Relaxed structures from a DFT study of Hf(HI)(NH)I adsorbed on Hf/N-terminated HfN(100)

They can include metastable forms and reference structures, such as a clean host or a free molecule. Learned potentials proposed many of the starting structures, and made any amorphous part.

A slab (H2Hf41I2N41), relaxed in rev-vdW-DF2 with the first 40 atoms held:
86
Lattice="10.1277 0 0 0 10.1277 0 0 0 25" pbc="T T F"
N 0.01 0 6
Hf 5.074 0 6
N 3.048 1.013 6
Hf 8.112 1.013 6
Hf 1.023 2.026 6
N 6.087 2.026 6
Hf 4.061 3.038 6
N 9.125 3.038 6
N 2.035 4.051 6
Hf 7.099 4.051 6
Hf 0.01 5.064 6
N 5.074 5.064 6
Hf 3.048 6.077 6
N 8.112 6.077 6
N 1.023 7.089 6
Hf 6.087 7.089 6
N 4.061 8.102 6
Hf 9.125 8.102 6
Hf 2.035 9.115 6
N 7.099 9.115 6
Hf 0.01 0 8.265
N 5.074 0 8.265
Hf 3.048 1.013 8.265
N 8.112 1.013 8.265
N 1.023 2.026 8.265
Hf 6.087 2.026 8.265
N 4.061 3.038 8.265
Hf 9.125 3.038 8.265
Hf 2.035 4.051 8.265
N 7.099 4.051 8.265
N 0.01 5.064 8.265
Hf 5.074 5.064 8.265
N 3.048 6.077 8.265
Hf 8.112 6.077 8.265
Hf 1.023 7.089 8.265
N 6.087 7.089 8.265
Hf 4.061 8.102 8.265
N 9.125 8.102 8.265
N 2.035 9.115 8.265
Hf 7.099 9.115 8.265
Hf 8.104 1.005 10.517
Hf 1.051 2.012 10.505
Hf 4.062 3.029 10.52
Hf 7.085 4.085 10.52
Hf 10.121 5.076 10.521
Hf 3.082 6.092 10.521
Hf 9.106 8.095 10.513
Hf 2.068 9.127 10.52
Hf 5.049 10.114 10.518
N 3.051 1.013 10.553
N 6.088 2.026 10.577
N 9.129 3.037 10.57
N 2.032 4.056 10.571
N 5.071 5.06 10.555
N 8.107 6.085 10.564
N 1.031 7.095 10.573
N 4.06 8.108 10.579
N 7.09 9.115 10.586
N 0.015 10.126 10.57
Hf 6.079 7.089 10.659
Hf 0.024 0.006 12.709
N 5.079 0.038 12.749
Hf 6.088 2.033 12.721
Hf 9.124 3.033 12.705
Hf 2.029 4.053 12.711
Hf 1.007 7.084 12.709
N 8.12 1.028 12.85
N 1.016 2.034 12.799
N 4.046 3.007 12.767
N 7.117 4.04 12.792
N 0.043 5.045 12.8
Hf 5.059 4.997 12.806
N 3.022 6.074 12.781
Hf 8.178 6.064 12.814
N 9.15 8.126 12.771
N 2.015 9.116 12.811
Hf 7.143 9.181 12.795
Hf 3.044 1.044 12.92
N 6.071 7.084 12.899
Hf 4.002 8.129 12.929
H 3.014 1.036 14.828
Hf 6.012 7.141 15.005
N 4.396 8.226 15.045
H 3.853 8.932 15.554
I 4.903 4.58 15.755
I 8.668 6.23 15.813

A slab (H2Hf41I2N41), relaxed in rev-vdW-DF2 with the first 40 atoms held:
86
Lattice="10.1277 0 0 0 10.1277 0 0 0 25" pbc="T T F"
N 0.01 0 6
Hf 5.074 0 6
N 3.048 1.013 6
Hf 8.112 1.013 6
Hf 1.023 2.026 6
N 6.087 2.026 6
Hf 4.061 3.038 6
N 9.125 3.038 6
N 2.035 4.051 6
Hf 7.099 4.051 6
Hf 0.01 5.064 6
N 5.074 5.064 6
Hf 3.048 6.077 6
N 8.112 6.077 6
N 1.023 7.089 6
Hf 6.087 7.089 6
N 4.061 8.102 6
Hf 9.125 8.102 6
Hf 2.035 9.115 6
N 7.099 9.115 6
Hf 0.01 0 8.265
N 5.074 0 8.265
Hf 3.048 1.013 8.265
N 8.112 1.013 8.265
N 1.023 2.026 8.265
Hf 6.087 2.026 8.265
N 4.061 3.038 8.265
Hf 9.125 3.038 8.265
Hf 2.035 4.051 8.265
N 7.099 4.051 8.265
N 0.01 5.064 8.265
Hf 5.074 5.064 8.265
N 3.048 6.077 8.265
Hf 8.112 6.077 8.265
Hf 1.023 7.089 8.265
N 6.087 7.089 8.265
Hf 4.061 8.102 8.265
N 9.125 8.102 8.265
N 2.035 9.115 8.265
Hf 7.099 9.115 8.265
Hf 5.087 0.011 10.516
Hf 8.13 1.028 10.524
Hf 0.99 2.014 10.526
Hf 4.086 3.054 10.51
Hf 10.104 5.052 10.522
Hf 3.067 6.062 10.519
Hf 6.096 7.053 10.515
Hf 9.125 8.114 10.513
Hf 2.009 9.129 10.498
N 0.009 10.125 10.55
N 3.046 1.018 10.573
N 6.094 2.03 10.589
N 9.117 3.041 10.577
N 2.027 4.047 10.572
N 5.069 5.061 10.57
N 8.114 6.084 10.556
N 1.025 7.086 10.572
N 4.057 8.105 10.569
N 7.101 9.111 10.577
Hf 7.094 4.057 10.669
Hf 3.035 1.008 12.709
Hf 2.024 4.047 12.703
Hf 1.03 7.092 12.712
Hf 4.062 8.119 12.698
N 9.142 8.133 12.746
Hf 7.104 9.108 12.72
N 8.12 0.984 12.79
N 1.056 2.011 12.8
Hf 6.063 1.954 12.802
N 4.028 3.012 12.757
Hf 9.169 3.003 12.841
N 0.028 5.071 12.795
N 3.022 6.092 12.836
Hf 8.152 6.134 12.803
N 6.071 7.11 12.765
N 2.049 9.105 12.772
N 5.068 10.113 12.85
N 7.086 4.07 12.907
Hf 5.002 5.095 12.928
Hf 0.017 10.1 12.926
H 0.157 9.841 14.799
Hf 6.993 4.126 15.011
N 5.155 4.826 15.052
H 4.416 5.072 15.714
I 8.302 6.615 15.737
I 9.35 2.719 15.85

A slab (H2Hf41I2N41), relaxed in rev-vdW-DF2 with the first 40 atoms held:
86
Lattice="10.1277 0 0 0 10.1277 0 0 0 25" pbc="T T F"
N 0.01 0 6
Hf 5.074 0 6
N 3.048 1.013 6
Hf 8.112 1.013 6
Hf 1.023 2.026 6
N 6.087 2.026 6
Hf 4.061 3.038 6
N 9.125 3.038 6
N 2.035 4.051 6
Hf 7.099 4.051 6
Hf 0.01 5.064 6
N 5.074 5.064 6
Hf 3.048 6.077 6
N 8.112 6.077 6
N 1.023 7.089 6
Hf 6.087 7.089 6
N 4.061 8.102 6
Hf 9.125 8.102 6
Hf 2.035 9.115 6
N 7.099 9.115 6
Hf 0.01 0 8.265
N 5.074 0 8.265
Hf 3.048 1.013 8.265
N 8.112 1.013 8.265
N 1.023 2.026 8.265
Hf 6.087 2.026 8.265
N 4.061 3.038 8.265
Hf 9.125 3.038 8.265
Hf 2.035 4.051 8.265
N 7.099 4.051 8.265
N 0.01 5.064 8.265
Hf 5.074 5.064 8.265
N 3.048 6.077 8.265
Hf 8.112 6.077 8.265
Hf 1.023 7.089 8.265
N 6.087 7.089 8.265
Hf 4.061 8.102 8.265
N 9.125 8.102 8.265
N 2.035 9.115 8.265
Hf 7.099 9.115 8.265
Hf 8.111 1.022 10.52
Hf 0.994 2.039 10.505
Hf 4.069 3.046 10.517
Hf 7.124 4.065 10.518
Hf 10.106 5.052 10.52
Hf 3.068 6.084 10.513
Hf 9.091 8.087 10.521
Hf 2.053 9.103 10.521
Hf 5.088 10.093 10.521
N 3.044 1.014 10.57
N 6.085 2.026 10.577
N 9.123 3.038 10.552
N 2.03 4.053 10.57
N 5.083 5.064 10.585
N 8.113 6.071 10.579
N 1.014 7.084 10.572
N 4.067 8.094 10.564
N 7.103 9.118 10.555
N 0.014 10.123 10.571
Hf 6.094 7.09 10.658
Hf 3.05 1.019 12.705
Hf 6.085 2.018 12.721
Hf 2.022 4.046 12.709
N 7.095 4.013 12.749
Hf 1.039 7.095 12.709
Hf 0.017 10.125 12.711
N 5.056 0.011 12.792
N 8.127 1.044 12.768
N 1.03 2.017 12.799
N 4.053 3.023 12.85
Hf 5.03 4.997 12.795
N 0.031 5.063 12.811
N 3.024 6.053 12.771
Hf 3.995 8.115 12.814
N 9.151 8.105 12.781
N 2.002 9.134 12.8
Hf 7.115 9.182 12.806
Hf 9.13 3.007 12.918
Hf 8.172 6.049 12.93
N 6.103 7.095 12.899
H 9.16 3.02 14.825
N 7.776 5.952 15.046
Hf 6.161 7.038 15.005
H 8.315 5.244 15.554
I 3.506 7.947 15.813
I 7.269 9.599 15.755

A slab (H2Hf41I2N41), relaxed in rev-vdW-DF2 with the first 40 atoms held:
86
Lattice="10.1277 0 0 0 10.1277 0 0 0 25" pbc="T T F"
N 0.01 0 6
Hf 5.074 0 6
N 3.048 1.013 6
Hf 8.112 1.013 6
Hf 1.023 2.026 6
N 6.087 2.026 6
Hf 4.061 3.038 6
N 9.125 3.038 6
N 2.035 4.051 6
Hf 7.099 4.051 6
Hf 0.01 5.064 6
N 5.074 5.064 6
Hf 3.048 6.077 6
N 8.112 6.077 6
N 1.023 7.089 6
Hf 6.087 7.089 6
N 4.061 8.102 6
Hf 9.125 8.102 6
Hf 2.035 9.115 6
N 7.099 9.115 6
Hf 0.01 0 8.265
N 5.074 0 8.265
Hf 3.048 1.013 8.265
N 8.112 1.013 8.265
N 1.023 2.026 8.265
Hf 6.087 2.026 8.265
N 4.061 3.038 8.265
Hf 9.125 3.038 8.265
Hf 2.035 4.051 8.265
N 7.099 4.051 8.265
N 0.01 5.064 8.265
Hf 5.074 5.064 8.265
N 3.048 6.077 8.265
Hf 8.112 6.077 8.265
Hf 1.023 7.089 8.265
N 6.087 7.089 8.265
Hf 4.061 8.102 8.265
N 9.125 8.102 8.265
N 2.035 9.115 8.265
Hf 7.099 9.115 8.265
Hf 8.106 0.998 10.521
Hf 1.022 2.025 10.511
Hf 4.075 3.055 10.528
Hf 7.088 4.07 10.517
Hf 0.011 5.068 10.518
Hf 3.084 6.087 10.525
Hf 9.104 8.109 10.516
Hf 2.061 9.1 10.516
Hf 5.089 10.095 10.52
N 3.056 1.015 10.56
N 6.089 2.019 10.567
N 9.12 3.04 10.555
N 2.04 4.055 10.562
N 5.079 5.069 10.562
N 8.105 6.084 10.577
N 1.028 7.091 10.562
N 4.053 8.107 10.561
N 7.094 9.109 10.577
N 0.021 10.125 10.559
Hf 6.067 7.099 10.657
Hf 0.028 0.007 12.705
Hf 3.051 1.03 12.698
Hf 6.094 2.03 12.713
Hf 9.132 3.027 12.702
Hf 2.025 4.048 12.705
Hf 1.021 7.089 12.7
N 5.073 0.034 12.764
N 1.028 2.026 12.844
N 4.048 3.006 12.815
N 7.129 4.038 12.779
Hf 5.073 4.981 12.802
N 0.023 5.062 12.848
N 3.034 6.059 12.787
Hf 8.172 6.056 12.752
N 9.165 8.105 12.787
N 2.021 9.127 12.816
Hf 7.169 9.168 12.829
N 8.128 1.03 12.852
N 6.068 7.089 12.905
Hf 4.015 8.134 12.925
Hf 6.061 7.227 15.032
N 4.29 8.088 15.009
I 5.423 4.549 15.841
H 3.724 8.398 15.803
I 8.037 8.724 16.338
H 8.528 8.347 18.124
